Relaxed crystal structures

PdCu6Zn (Fm-3m), relaxed in r2SCAN:
{"group": "Fm-3m", "cell": {"a": 7.305}, "sites": [["Pd", "4a", 0, 0, 0], ["Cu", "24d", 0, 0.25, 0.25], ["Zn", "4b", 0.5, 0.5, 0.5]]}

MgAg6Cd (Fm-3m), relaxed in r2SCAN:
{"group": "Fm-3m", "cell": {"a": 8.275}, "sites": [["Cd", "4a", 0, 0, 0], ["Ag", "24d", 0, 0.25, 0.25], ["Mg", "4b", 0.5, 0.5, 0.5]]}

Cu6ZnAl (Fm-3m), relaxed in r2SCAN:
{"group": "Fm-3m", "cell": {"a": 7.272}, "sites": [["Zn", "4a", 0, 0, 0], ["Cu", "24d", 0, 0.25, 0.25], ["Al", "4b", 0.5, 0.5, 0.5]]}

LiAg6Au (Fm-3m), relaxed in r2SCAN:
{"group": "Fm-3m", "cell": {"a": 8.165}, "sites": [["Li", "4a", 0, 0, 0], ["Ag", "24d", 0, 0.25, 0.25], ["Au", "4b", 0.5, 0.5, 0.5]]}

Cu6BeAl (Fm-3m), relaxed in r2SCAN:
{"group": "Fm-3m", "cell": {"a": 7.151}, "sites": [["Be", "4a", 0, 0, 0], ["Cu", "24d", 0, 0.25, 0.25], ["Al", "4b", 0.5, 0.5, 0.5]]}
